Relaxed crystal structures

K2BiNbO6 (Pmc21), relaxed in r2SCAN:
{"group": "Pmc2_1", "cell": {"a": 8.173, "b": 5.783, "c": 5.806}, "sites": [["Bi", "2a", 0, 0.2499, 0], ["Nb", "2b", 0.5, 0.2499, 0.0307], ["K", "4c", 0.2626, 0.749, 0.0087], ["O", "4c", 0.2595, 0.2499, 0.9933], ["O", "2a", 0, 0.4513, 0.298], ["O", "2a", 0, 0.9526, 0.2022], ["O", "2b", 0.5, 0.4953, 0.2412], ["O", "2b", 0.5, 1.0066, 0.2435]]}

RbKBiNbO6 (Pc), relaxed in r2SCAN:
{"group": "Pc", "cell": {"a": 8.172, "b": 5.863, "c": 5.894, "beta": 89.84}, "sites": [["Bi", "2a", 0, 0.2499, 0], ["Nb", "2a", 0.496, 0.2499, 0.0356], ["K", "2a", 0.2574, 0.7491, 0.0105], ["Rb", "2a", 0.7437, 0.7496, 0.0067], ["O", "2a", 0.2589, 0.2491, 0.9898], ["O", "2a", 0.7396, 0.2505, 0.9935], ["O", "2a", 0.0094, 0.4719, 0.2773], ["O", "2a", 0.0078, 0.9744, 0.2237], ["O", "2a", 0.4954, 0.4915, 0.2394], ["O", "2a", 0.4958, 0.0099, 0.2411]]}

BiZnNbO6 (P-421m), relaxed in r2SCAN:
{"group": "P-42_1m", "cell": {"a": 4.8, "c": 9.523}, "sites": [["Zn", "2c", 0, 0.5, 0.7457], ["Bi", "2c", 0, 0.5, 0.0883], ["Nb", "2c", 0, 0.5, 0.4269], ["O", "4e", 0.3081, 0.8081, 0.7369], ["O", "4e", 0.3076, 0.8076, 0.0869], ["O", "4e", 0.2959, 0.7959, 0.4316]]}

Rb2BiNbO6 (P4mm), relaxed in r2SCAN:
{"group": "P4mm", "cell": {"a": 5.805, "c": 4.238}, "sites": [["Bi", "1a", 0, 0, 0], ["Nb", "1b", 0.5, 0.5, 0.0438], ["Rb", "2c", 0.5, 0, 0.5077], ["O", "4d", 0.2583, 0.2583, 0.9939], ["O", "1a", 0, 0, 0.4988], ["O", "1b", 0.5, 0.5, 0.4725]]}

K2BiNbO6 (R3), relaxed in r2SCAN:
{"group": "R3", "cell": {"a": 5.611, "c": 17.851}, "sites": [["Bi", "3a", 0, 0, 0.16], ["Nb", "3a", 0, 0, 0.8457], ["K", "3a", 0, 0, 0.3636], ["K", "3a", 0, 0, 0.6414], ["O", "9b", 0.3367, 0.0816, 0.2343], ["O", "9b", 0.6924, 0.9362, 0.7697]]}

KNbO3 (R-3), relaxed in r2SCAN:
{"group": "R-3", "cell": {"a": 5.456, "c": 17.686}, "sites": [["K", "6c", 0, 0, 0.1386], ["Nb", "6c", 0, 0, 0.3457], ["O", "18f", 0.0069, 0.4275, 0.9345]]}

K2BiNbO6 (R-3), relaxed in r2SCAN:
{"group": "R-3", "cell": {"a": 5.566, "c": 36.063}, "sites": [["Nb", "6c", 0, 0, 0.3267], ["Bi", "6c", 0, 0, 0.831], ["K", "6c", 0, 0, 0.0676], ["K", "6c", 0, 0, 0.5726], ["O", "18f", 0.9961, 0.5738, 0.9682], ["O", "18f", 0.991, 0.6015, 0.466]]}

K2BiNbO6 (P23), relaxed in r2SCAN:
{"group": "P23", "cell": {"a": 9.88}, "sites": [["Bi", "6h", 0.1598, 0.5, 0], ["Nb", "6g", 0.3444, 0, 0.5], ["K", "4e", 0.1561, 0.1561, 0.1561], ["K", "4e", 0.3424, 0.3424, 0.3424], ["K", "4e", 0.7564, 0.7564, 0.7564], ["O", "6f", 0.3549, 0, 0], ["O", "6i", 0.1301, 0.5, 0.5], ["O", "12j", 0.3414, 1.0046, 0.296], ["O", "12j", 0.1511, 0.4995, 0.2154]]}
